Relaxed structures: amorphous SiO2/HfO2 with an oxide layer of 75% Nd and 25% Ti

Each slab has the added oxide between SiO2 below and HfO2 above. Learned potentials melted, quenched and relaxed it. DFT then relaxed only its middle, for up to 12 steps.

A slab (Hf24Nd6O109Si24Ti2), relaxed in r2SCAN:
165
Lattice="10.5 0 0 0 10.5 0 0 0 29" pbc="T T F"
O 5.556 5.339 5.116
O 2.915 6.08 5.142
O 4.749 7.971 5.236
O 3.831 10.454 5.155
O 6.627 9.704 5.259
O 1.243 9.675 5.39
Si 4.431 6.442 5.621
O 7.293 3.114 5.668
O 9.223 9.119 5.658
Si 5.069 9.499 5.695
O 1.045 4.351 5.776
O 0.517 7.113 5.775
Si 2.395 0.167 5.953
O 1.891 1.73 6.008
Si 1.555 5.878 6.032
O 9.864 2.401 6.079
Si 6.113 4.17 6.114
Si 0.204 8.68 6.166
Si 7.862 9.688 6.336
Si 0.844 2.901 6.513
Si 8.362 2.306 6.645
O 4.822 3.277 6.586
O 8.015 0.734 6.824
O 4.457 6.346 7.235
O 5.171 9.845 7.294
O 2.683 10.059 7.44
O 6.718 4.893 7.453
O 1.917 5.953 7.613
O 7.599 8.615 7.551
O 0.293 8.938 7.773
O 8.348 3.036 8.116
O 0.941 3.118 8.126
Si 4.509 2.993 8.166
Si 3.371 5.82 8.298
Si 4.021 10.445 8.275
O 3.85 1.557 8.365
Si 7.117 3.914 8.696
O 3.652 4.265 8.715
O 5.904 2.866 8.958
O 8.381 6.815 9.13
Si 7.931 8.34 9.099
Si 0.311 8.873 9.437
O 9.742 4.741 9.517
Si 0.46 3.713 9.596
O 3.244 6.673 9.646
O 9.184 9.212 9.743
O 4.314 10.034 9.794
O 6.555 8.574 9.889
O 0.689 7.343 9.958
O 7.306 4.646 10.097
Si 8.611 5.654 10.225
O 1.591 4.709 10.273
O 1.197 9.872 10.345
Si 1.866 6.324 10.493
O 0.253 2.43 10.552
Si 5.609 9.579 10.706
O 6.563 0.239 11.326
Nd 2.402 1.719 11.331
O 8.635 6.095 11.725
Nd 9.011 1.079 11.784
O 2.206 6.549 12.028
O 4.955 8.957 12.033
O 4.008 2.94 12.274
Nd 1.877 8.845 12.655
O 2.625 0.494 13.029
O 0.082 0.077 13.111
O 9.093 2.868 13.12
O 5.24 6.136 13.28
O 8.152 10.006 13.345
O 1.297 3.192 13.411
Nd 7.431 5.102 13.379
Hf 6.166 9.925 13.354
O 6.295 3.292 13.515
O 10.303 7.762 13.496
Si 4.89 2.538 13.618
Nd 3.057 4.975 13.678
O 5.232 0.976 13.944
Si 10.303 3.459 14.049
O 9.819 5.068 14.073
Ti 9.696 9.441 14.227
O 3.588 8.034 14.368
Si 5.054 7.216 14.473
O 6.235 8.32 14.525
Si 0.012 6.503 14.563
O 3.877 3.019 14.823
O 1.548 6.18 14.801
Nd 2.123 1.415 15.133
O 1.467 9.328 15.055
O 10.402 2.903 15.58
Si 2.835 8.747 15.688
O 4.871 6.328 15.793
O 9.572 6.97 15.797
O 9.337 9.936 15.864
O 3.725 10.089 15.966
O 2.861 7.895 17.072
O 0.861 1.238 17.405
O 8.659 4.782 17.435
O 3.444 1.708 17.536
O 5.909 1.512 17.603
O 8.757 1.486 17.597
O 3.419 4.685 17.614
O 0.696 4.902 17.56
O 5.559 8.466 17.643
Hf 9.883 3.168 17.673
O 5.827 4.722 17.686
Hf 9.905 6.474 17.711
Hf 9.919 10.283 17.741
Hf 4.672 10.405 17.749
Hf 4.559 6.462 17.766
O 0.286 8.388 17.76
Ti 4.535 3.198 18.154
O 8.251 6.862 18.814
O 8.278 9.91 18.89
Hf 7.305 1.435 19.047
Hf 7.276 4.874 19.014
Hf 1.859 8.323 19.026
O 3.098 10.036 18.956
Hf 2.028 1.392 19.072
Hf 2.009 4.871 19.093
Hf 6.942 8.405 19.12
O 3.098 6.669 19.236
O 8.392 3.184 19.315
O 0.64 3.061 19.403
O 3.22 3.138 19.519
O 0.582 6.573 19.535
O 5.821 6.597 19.51
O 0.628 10.221 19.543
O 5.856 3.108 19.568
O 5.831 10.222 19.552
O 1.748 1.383 21.189
O 6.998 1.383 21.187
O 1.749 4.883 21.192
O 6.999 4.885 21.189
O 1.752 8.378 21.194
O 7 8.381 21.19
O 4.472 1.391 21.383
O 9.721 1.382 21.381
O 4.47 4.894 21.385
O 9.722 4.886 21.385
O 4.472 8.388 21.385
O 9.723 8.383 21.385
Hf 0.337 3.134 21.672
Hf 5.586 3.142 21.671
Hf 0.341 6.634 21.677
Hf 5.589 6.64 21.674
Hf 0.337 10.133 21.672
Hf 5.587 10.139 21.671
Hf 3.001 1.389 22.773
Hf 8.249 1.382 22.772
Hf 3.001 4.89 22.777
Hf 8.252 4.884 22.774
Hf 3.004 8.387 22.778
Hf 8.252 8.383 22.774
O 1.705 3.139 23.147
O 6.955 3.138 23.145
O 6.96 6.635 23.148
O 1.706 10.139 23.147
O 6.954 10.137 23.146
O 4.148 3.141 23.197
O 9.396 3.131 23.195
O 1.71 6.634 23.152
O 4.153 6.641 23.204
O 9.401 6.635 23.202
O 4.147 10.141 23.196
O 9.397 10.133 23.196

A slab (Hf24Nd6O109Si24Ti2), relaxed in r2SCAN:
165
Lattice="10.5 0 0 0 10.5 0 0 0 29" pbc="T T F"
O 7.792 6.409 5.171
O 9.318 0.576 5.284
O 6.5 4.325 5.324
O 5.131 6.697 5.279
O 0.735 9.336 5.308
O 4.4 3.028 5.361
O 9.634 3.344 5.455
O 1.735 3.892 5.546
O 7.236 1.981 5.609
O 2.828 7.731 5.568
Si 6.416 5.857 5.745
O 10.344 5.91 5.662
Si 8.843 1.992 5.945
Si 5.953 2.95 5.926
O 9.013 8.357 5.924
Si 9.833 9.723 6.021
Si 0.259 4.372 6.065
Si 9.035 6.769 6.126
Si 2.049 9.017 6.166
Si 3.193 3.701 6.274
O 2.794 10.474 6.273
Si 3.943 6.858 6.381
O 3.531 5.275 6.755
O 3.059 2.506 7.396
O 6.294 5.914 7.375
O 9.304 1.963 7.514
O 5.747 2.725 7.515
Si 2.815 0.906 7.626
O 4.352 7.884 7.618
O 1.593 8.544 7.648
O 9.842 10.011 7.621
O 0.318 4.396 7.693
O 8.743 6.346 7.699
Si 10.226 0.905 8.348
O 1.346 0.961 8.317
O 3.918 0.04 8.511
Si 7.461 5.685 8.477
O 7.516 4.09 8.794
Si 4.19 8.944 8.874
Si 6.463 2.827 8.986
Si 0.831 4.876 9.096
O 1.256 6.425 9.056
Si 1.484 8.002 9.187
O 7.223 1.44 9.36
O 2.153 4.13 9.691
O 7.227 6.746 9.732
O 5.511 8.779 9.748
O 2.918 8.473 9.799
O 9.749 0.883 9.851
O 10.084 4.518 10.055
O 7.959 9.462 10.059
O 5.427 3.083 10.198
Si 8.221 0.547 10.269
O 0.379 8.454 10.32
Si 6.903 8.241 10.357
Si 2.532 4.414 11.239
O 3.27 5.844 11.454
O 4.472 0.921 11.602
Si 4.882 2.452 11.643
Si 10.137 4.794 11.653
O 9.757 6.371 11.712
O 8.265 1.039 11.823
Si 0.037 7.799 11.803
O 3.381 3.222 11.89
O 6.867 8.222 11.984
O 1.16 4.512 12.104
O 9.158 3.666 12.34
O 0.396 1.505 12.383
O 1.516 7.584 12.526
Nd 2.41 0.319 12.564
Si 9.424 2.004 12.665
Si 2.934 6.752 12.786
O 5.7 3.046 12.902
O 4.013 7.961 12.9
O 9.809 8.749 12.864
Ti 5.781 7.69 13.414
O 6.229 6.069 13.81
Nd 8.118 10.004 13.938
O 8.712 1.813 14.1
O 2.852 5.883 14.114
Nd 7.364 4.056 14.235
O 3.275 1.456 14.254
O 10.331 5.791 14.342
Nd 3.708 3.697 14.49
O 1.544 10.031 14.599
O 6.192 8.935 14.692
Nd 0.543 7.954 14.936
O 1.205 3.04 15.03
Ti 0.202 4.505 15.498
O 9.247 9.081 15.619
O 5.669 3.815 15.657
Hf 2.021 1.127 15.773
O 8.97 4.12 16.009
O 3.178 2.8 16.718
O 3.276 10.38 16.862
O 0.974 5.327 16.998
Nd 5.483 9.338 17.002
O 0.671 0.183 17.332
O 7.462 10.356 17.364
O 5.193 1.351 17.532
O 7.512 7.743 17.524
O 0.445 7.984 17.485
O 7.429 2.432 17.624
Hf 5.53 3.359 17.571
O 3.638 7.839 17.59
Hf 9.008 9.115 17.666
O 0.306 2.859 17.817
Hf 8.846 3.737 18.009
Hf 2.132 3.903 18.046
Hf 2.071 9.193 17.991
O 4.116 4.807 18.163
O 6.967 4.828 18.226
Hf 7.244 1.015 19.056
Hf 0.359 1.266 19.117
O 9.321 5.379 19.066
Hf 3.781 6.545 19.123
Hf 7.469 6.55 19.095
Hf 0.405 6.584 19.085
O 9.192 0.049 19.156
Hf 4.06 1.028 19.222
O 2.202 0.03 19.436
O 1.992 5.377 19.436
O 5.553 10.235 19.426
O 2.244 2.536 19.544
O 5.62 7.302 19.547
O 9.193 7.857 19.536
O 5.561 2.519 19.644
O 9.079 2.503 19.644
O 2.087 7.863 19.615
O 0.386 1.37 21.262
O 3.884 1.371 21.262
O 7.385 1.372 21.263
O 0.386 6.622 21.253
O 3.887 6.623 21.253
O 7.388 6.622 21.255
O 3.883 3.897 21.449
O 7.389 9.151 21.448
O 0.387 3.897 21.451
O 7.385 3.898 21.451
O 0.386 9.149 21.451
O 3.891 9.15 21.45
Hf 2.135 2.78 21.744
Hf 5.634 2.783 21.741
Hf 9.135 2.782 21.742
Hf 2.139 8.034 21.734
Hf 5.639 8.034 21.735
Hf 9.137 8.033 21.737
Hf 0.387 0.117 22.845
Hf 3.889 0.117 22.844
Hf 7.388 0.118 22.845
Hf 0.388 5.37 22.839
Hf 3.885 5.37 22.837
Hf 7.386 5.37 22.839
O 2.134 1.41 23.219
O 5.632 1.414 23.217
O 9.138 1.412 23.217
O 2.135 6.662 23.206
O 5.636 6.665 23.209
O 9.139 6.663 23.211
O 2.137 4.22 23.268
O 5.634 4.224 23.263
O 9.135 4.222 23.266
O 2.139 9.468 23.264
O 5.641 9.471 23.266
O 9.135 9.469 23.269

A slab (Hf24Nd6O109Si24Ti2), relaxed in r2SCAN:
165
Lattice="10.5 0 0 0 10.5 0 0 0 29" pbc="T T F"
O 3.676 7.601 5.154
O 3.082 10.198 5.288
O 2.661 4.949 5.444
O 5.307 5.463 5.369
O 2.122 2.226 5.45
O 0.123 4.007 5.646
O 5.762 9.239 5.661
Si 3.829 6.07 5.751
Si 4.127 9.036 5.833
O 0.396 0.261 5.879
O 7.866 4.524 5.903
O 7.292 7.121 5.894
Si 1.979 0.696 6.026
O 8.884 2.026 6.004
Si 1.704 3.715 6.007
O 8.358 9.813 5.958
Si 6.698 5.622 6.25
Si 9.169 3.607 6.328
Si 7.172 8.71 6.327
Si 9.377 0.523 6.456
O 3.804 6.419 7.334
O 4.008 9.13 7.45
O 2.336 0.606 7.621
O 1.901 3.538 7.61
O 6.119 5.39 7.802
O 9.402 3.874 7.913
O 7.287 8.563 7.961
O 9.405 0.626 8.083
O 8.967 6.445 8.197
Si 3.455 10.267 8.445
Si 4.685 5.792 8.525
Si 9.754 5.168 8.818
O 0.86 5.498 8.87
Si 8.414 7.812 8.871
O 4.608 0.813 8.968
Si 2.023 4.29 9.028
O 7.188 0.451 9.239
O 3.584 4.765 9.228
O 9.381 8.988 9.325
Si 8.74 0.017 9.407
O 5.036 6.803 9.704
O 3.038 9.662 9.898
Si 5.874 0.993 9.98
O 7.536 7.41 10.197
O 9.29 4.921 10.326
O 1.795 3.354 10.379
O 6.069 2.519 10.538
Si 6.23 6.703 10.822
O 9.058 0.469 10.907
O 6.59 5.117 11.023
O 5.442 10.436 11.14
Si 3.807 10.304 11.217
O 0.931 0.921 11.429
O 3.374 1.361 11.395
Si 1.966 2.135 11.565
Si 6.097 3.698 11.673
Si 9.614 5.304 11.865
O 0.61 6.213 11.88
Si 10.176 0.094 12.03
O 5.519 7.404 12.094
O 10.404 8.957 12.072
O 4.685 4.088 12.38
O 8.872 6.68 12.421
O 3.559 9.324 12.449
Nd 2.68 5.098 12.51
Si 10.31 7.463 12.711
O 9.64 4.045 12.778
O 1.952 2.932 12.949
O 6.872 3.278 13.047
Si 4.433 8.112 13.116
O 9.736 0.577 13.475
O 3.276 7.068 13.549
O 0.155 7.45 14.255
O 5.307 8.739 14.333
Nd 8.85 2.655 14.465
Hf 5.469 3.964 14.486
O 3.077 4.631 14.74
O 5.911 5.927 14.796
O 4.351 2.379 14.894
O 1.787 0.958 15.043
Ti 2.235 2.832 15.081
O 7.726 0.717 15.16
Nd 9.185 9.513 15.21
O 0.534 3.452 15.351
Nd 5.575 0.604 15.676
O 6.974 3.46 15.746
Nd 2.056 6.718 15.676
Ti 5.79 7.434 15.689
O 7.329 8.47 16.049
O 0.918 9.119 16.057
Si 1.963 10.388 16.212
O 4.037 7.467 16.268
O 3.505 10.003 16.472
O 2.522 2.718 16.969
O 8.944 2.265 17.548
O 1.439 0.271 17.721
O 5.477 2.212 17.671
Nd 0.344 3.619 17.711
O 8.877 4.912 17.74
O 2.294 5.211 17.696
O 9.122 10.092 17.742
O 5.552 4.809 17.781
O 5.848 7.488 17.792
O 9.262 7.602 17.804
O 5.765 10.028 17.84
Hf 7.333 3.519 17.869
O 2.12 7.892 17.965
Hf 4.085 8.642 18.035
Hf 3.917 3.641 18.105
Hf 7.506 8.709 18.181
Hf 0.324 8.844 18.253
Hf 9.067 1.028 19.242
Hf 5.584 0.942 19.314
Hf 9.161 6.128 19.344
O 7.299 2.083 19.45
Hf 5.714 6.099 19.376
Hf 2.127 6.292 19.406
Hf 2.048 1.019 19.482
O 0.372 2.095 19.465
O 3.728 2.132 19.48
O 3.989 7.279 19.556
O 7.446 7.293 19.646
O 3.773 10.057 19.649
O 0.371 7.365 19.677
O 7.318 4.737 19.774
O 3.85 4.772 19.817
O 0.391 4.877 19.758
O 7.406 10.067 19.781
O 0.345 10.064 19.86
O 2.103 0.672 21.468
O 5.603 0.675 21.462
O 9.094 0.674 21.465
O 2.105 5.924 21.472
O 5.607 5.927 21.474
O 9.096 5.925 21.476
O 2.107 3.395 21.661
O 5.604 3.398 21.666
O 9.102 3.399 21.664
O 2.106 8.645 21.664
O 5.609 8.645 21.667
O 9.105 8.645 21.664
Hf 0.355 9.76 21.949
Hf 3.858 9.759 21.948
Hf 7.355 9.761 21.948
Hf 0.355 4.512 21.953
Hf 3.856 4.511 21.955
Hf 7.353 4.515 21.958
Hf 9.101 1.924 23.05
Hf 2.105 1.922 23.051
Hf 5.604 1.921 23.051
Hf 2.106 7.175 23.056
Hf 5.607 7.174 23.061
Hf 9.104 7.175 23.06
O 0.348 0.627 23.421
O 3.857 0.625 23.421
O 7.35 0.628 23.422
O 0.356 5.878 23.428
O 3.856 5.877 23.43
O 7.353 5.878 23.438
O 0.356 3.068 23.473
O 3.853 3.067 23.48
O 7.353 3.07 23.48
O 0.356 8.321 23.478
O 3.856 8.319 23.478
O 7.358 8.323 23.482

A slab (Hf24Nd6O109Si24Ti2), relaxed in r2SCAN:
165
Lattice="10.5 0 0 0 10.5 0 0 0 29" pbc="T T F"
O 2.317 4.683 5.146
O 4.77 3.497 5.339
O 10.159 4.002 5.308
O 4.715 6.122 5.417
O 7.372 3.883 5.698
Si 3.841 4.795 5.738
O 1.594 2.268 5.92
Si 1.159 3.825 5.934
O 6.919 7.622 5.95
O 6.469 1.469 6.171
Si 6.066 3.047 6.222
O 2.811 0.039 6.292
Si 8.874 3.632 6.26
O 8.157 9.908 6.293
Si 5.41 7.195 6.426
O 4.389 8.449 6.494
O 8.982 2.022 6.553
O 9.612 7.793 6.707
Si 7.846 0.887 6.849
Si 8.081 8.376 6.834
Si 2.26 1.358 7.068
Si 3.17 9.232 7.185
O 3.602 4.779 7.337
O 1.856 8.238 7.352
O 1.033 4.197 7.521
O 8.996 4.578 7.582
O 5.712 3.369 7.794
Si 0.318 7.854 7.827
O 3.384 2.216 7.881
O 5.585 6.609 7.941
O 1.217 0.791 8.171
Si 4.162 3.597 8.28
O 7.768 0.681 8.434
Si 10.361 4.846 8.435
O 7.567 8.204 8.393
O 0.245 6.421 8.601
O 3.718 9.927 8.562
O 10.392 9.069 8.804
Si 6.401 7.352 9.129
Si 0.531 10.488 9.408
O 5.309 8.324 9.7
O 3.901 3.833 9.831
Si 8.232 1.283 9.852
O 8.495 2.869 9.949
O 0.016 4.327 9.93
Si 4.173 9.351 9.991
O 9.656 0.528 10.119
O 6.943 6.637 10.474
O 1.544 0.023 10.677
O 3.006 8.531 10.752
O 4.848 0.026 10.867
Si 9.524 3.551 11.006
O 7.256 1.053 11.099
Si 3.288 4.02 11.352
O 2.324 5.287 11.41
O 7.239 9.159 11.358
Nd 0.446 6.34 11.527
Si 6.237 10.44 11.702
O 10.364 2.457 11.816
Si 2.098 9.408 11.8
O 2.497 2.677 11.891
O 9.073 4.781 11.902
Si 6.935 7.565 11.873
O 0.743 8.586 12.119
O 4.616 4.276 12.228
O 8.349 7.363 12.61
Nd 9.376 9.859 12.637
O 5.545 7.759 12.66
Si 1.174 2.38 12.837
O 6.594 2.836 13.146
O 3.029 9.677 13.086
O 5.985 10.447 13.274
Si 5.698 4.179 13.39
O 6.709 5.474 13.447
O 1.056 0.872 13.48
O 10.313 6.343 13.649
Ti 8.622 5.515 13.753
O 8.561 1.097 13.901
O 1.044 3.512 13.952
Hf 4.745 8.958 14.117
Si 7.696 2.426 14.284
O 8.551 3.782 14.531
O 9.309 9.162 14.822
O 5.078 4.172 14.878
Hf 2.023 0.158 15.258
O 1.622 8.535 15.307
O 8.499 6.402 15.41
O 4.289 7.341 15.367
Hf 10.336 7.426 15.381
O 6.323 8.943 15.444
O 1.274 5.824 15.456
Hf 7.728 10.302 15.524
O 6.912 1.779 15.581
O 3.923 10.16 15.646
O 2.71 2.122 15.686
Hf 1.673 3.881 15.832
Nd 6.238 6.022 15.948
Hf 2.624 6.935 16.412
Nd 4.841 2.587 16.595
O 0.973 0.279 16.909
O 3.183 4.904 16.925
O 0.44 3.611 17.301
O 0.54 7.298 17.34
O 7.773 10.276 17.408
O 6.266 4.271 17.57
Nd 4.923 9.167 17.593
O 6.346 7.338 17.85
O 5.506 0.846 18.13
O 3.402 7.329 18.19
O 3.815 2.948 18.839
O 3.145 10.474 18.806
Hf 1.04 0.29 18.864
O 8.703 2.571 18.962
O 8.815 7.908 19.002
Hf 10.408 3.739 19.135
O 9.614 0.122 19.23
Hf 7.805 0.627 19.206
Hf 7.299 4.049 19.24
Nd 3.613 5.237 19.247
O 8.97 5.189 19.17
Hf 0.139 7.294 19.229
Ti 7.165 7.507 19.431
Hf 4.32 1.285 19.634
O 1.029 2.151 19.818
O 1.141 5.519 19.763
O 1.03 8.964 19.825
O 6.481 9.24 19.823
O 6.25 5.738 19.932
O 6.356 2.224 19.969
O 2.525 0.446 21.511
O 7.777 0.439 21.519
O 2.523 3.947 21.515
O 7.774 3.944 21.518
O 7.771 7.443 21.517
O 2.519 7.455 21.513
O 0 0.446 21.706
O 5.251 0.445 21.712
O 5.251 3.946 21.712
O 10.498 3.947 21.707
O 5.246 7.446 21.709
O 10.495 7.448 21.707
Hf 1.116 2.197 21.996
Hf 6.366 2.195 22.005
Hf 1.112 5.699 21.998
Hf 6.363 5.697 22.003
Hf 1.115 9.197 21.995
Hf 6.364 9.195 22.002
Hf 3.779 0.444 23.097
Hf 9.034 0.443 23.098
Hf 3.779 3.945 23.099
Hf 9.031 3.944 23.1
Hf 3.776 7.447 23.098
Hf 9.029 7.445 23.099
O 2.487 2.198 23.468
O 4.927 2.195 23.525
O 7.74 2.197 23.474
O 10.18 2.194 23.52
O 2.483 5.701 23.468
O 4.924 5.696 23.525
O 7.737 5.697 23.473
O 10.177 5.696 23.522
O 2.486 9.202 23.469
O 4.927 9.193 23.525
O 7.737 9.194 23.475
O 10.179 9.196 23.522

A slab (Hf24Nd6O109Si24Ti2), relaxed in r2SCAN:
165
Lattice="10.5 0 0 0 10.5 0 0 0 29" pbc="T T F"
O 1.498 8.148 5.021
O 9.318 9.075 5.123
O 4.139 8.991 5.151
O 3.448 6.298 5.441
O 6.758 9.815 5.39
Si 2.994 7.885 5.624
Si 0.307 8.926 5.812
O 0.81 10.486 5.915
Si 8.231 9.89 6.049
Si 5.265 9.789 6.077
O 5.073 0.924 6.251
O 8.931 0.849 6.44
O 4.364 3.748 6.481
O 0.397 2.699 6.693
Si 3.603 5.219 6.702
Si 0.012 1.104 6.803
Si 4.455 2.186 7.088
O 2.082 4.79 7.132
O 2.825 8.132 7.231
O 10.45 8.149 7.23
O 2.952 1.601 7.286
O 5.263 8.869 7.454
O 8.076 9.159 7.482
Si 1.056 3.74 7.802
O 4.382 6.175 7.809
O 8.307 6.559 7.901
Si 4.171 7.804 8.09
Si 9.045 8.014 8.06
O 0.596 0.721 8.302
O 5.297 2.321 8.487
Si 2.056 1.378 8.62
O 6.665 4.502 8.602
O 10.365 4.466 8.608
O 1.8 2.936 9.022
Si 7.553 5.76 9.169
Si 5.933 3.366 9.52
O 3.853 8.216 9.56
O 9.317 8.321 9.642
O 2.833 0.547 9.742
O 6.636 6.722 10.15
Si 9.979 4.227 10.162
O 8.634 5.144 10.237
O 9.859 2.68 10.61
O 6.744 2.512 10.677
O 5.13 4.224 10.677
O 9.309 0.115 11.088
Si 3.422 7.939 11.054
Si 8.914 9.038 11.064
O 0.432 4.984 11.235
O 2.59 6.582 11.203
O 7.272 8.969 11.215
Si 2.623 0.356 11.346
Si 6.385 7.653 11.482
Si 10.105 1.417 11.636
O 2.498 9.183 11.603
O 1.174 0.975 11.711
Si 6.158 3.559 11.845
O 4.837 7.972 11.81
Si 1.726 5.513 12.092
O 3.825 0.881 12.204
O 9.463 8.237 12.355
O 2.588 4.189 12.457
O 7.322 4.352 12.501
O 5.059 3.055 13.007
O 6.805 7.03 12.976
O 9.645 1.858 13.107
Nd 9.048 5.688 13.13
O 4.472 5.653 13.324
O 1.085 6.296 13.325
Si 3.858 4.148 13.472
O 6.484 10.416 13.759
Nd 1.676 8.494 13.931
Hf 4.909 0.904 13.963
Si 5.683 6.4 14.156
Nd 8.171 8.98 14.422
O 3.607 10.046 14.649
Si 9.809 2.382 14.666
O 9.413 3.972 14.741
O 10.47 9.509 14.852
O 3.495 3.692 14.957
O 6.422 5.264 14.982
O 9.001 6.9 15.021
O 5.107 7.607 15.018
O 0.898 2.313 15.068
O 8.768 1.474 15.543
O 5.692 1.828 15.665
O 2.193 8.03 16.059
Ti 1.833 3.373 16.304
O 1.555 5.189 16.321
Hf 4.202 9.055 16.329
Nd 5.461 4.01 16.566
Nd 9.358 5.373 16.627
Hf 7.188 0.942 16.7
Ti 10.436 9.261 16.682
O 6.122 9.643 16.689
O 8.628 9.407 16.791
O 3.267 3.041 17.482
O 0.373 3.204 17.498
O 0.533 0.11 17.613
O 7.251 5.446 17.591
Hf 2.11 6.641 17.607
O 3.602 10.488 17.564
O 7.088 2.759 17.794
O 0.244 7.733 17.795
O 3.84 7.81 17.955
O 3.726 5.385 18.531
O 7.276 0.476 18.739
O 0.061 5.483 18.749
Nd 7.187 8.752 18.789
Hf 3.592 0.333 19.439
Hf 3.627 3.533 19.386
Hf 0.139 3.572 19.395
Hf 7.179 5.477 19.526
Hf 0.323 0.392 19.557
O 1.962 1.72 19.579
O 4.962 1.816 19.597
O 9.419 1.823 19.648
O 8.534 6.95 19.647
Hf 7.164 2.17 19.679
O 5.871 6.938 19.736
O 1.978 7.002 19.698
Hf 10.462 7.33 19.817
Hf 3.986 7.365 19.879
O 4.996 9.335 20.038
O 9.453 9.324 19.976
O 5.654 4.115 20.066
O 8.654 4.094 20.094
O 1.943 9.616 20.138
O 1.913 4.187 20.185
O 0.192 0.41 21.736
O 3.677 0.403 21.73
O 7.197 0.405 21.735
O 0.194 5.66 21.731
O 3.693 5.656 21.734
O 7.175 5.659 21.736
O 0.187 3.137 21.933
O 3.686 3.126 21.917
O 7.182 3.132 21.923
O 0.192 8.383 21.923
O 3.69 8.379 21.925
O 7.194 8.383 21.933
Hf 1.94 4.25 22.214
Hf 8.934 4.247 22.216
Hf 5.432 4.252 22.218
Hf 1.941 9.5 22.216
Hf 5.44 9.494 22.215
Hf 8.944 9.501 22.222
Hf 0.188 1.664 23.32
Hf 3.684 1.663 23.312
Hf 7.185 1.666 23.314
Hf 0.192 6.916 23.314
Hf 3.689 6.912 23.318
Hf 7.188 6.912 23.32
O 1.936 0.372 23.692
O 5.434 0.372 23.678
O 8.942 0.373 23.693
O 1.941 2.814 23.742
O 5.432 2.812 23.742
O 8.93 2.813 23.742
O 1.941 5.622 23.686
O 5.434 5.62 23.696
O 8.937 5.622 23.682
O 1.939 8.064 23.744
O 5.439 8.062 23.745
O 8.944 8.062 23.745
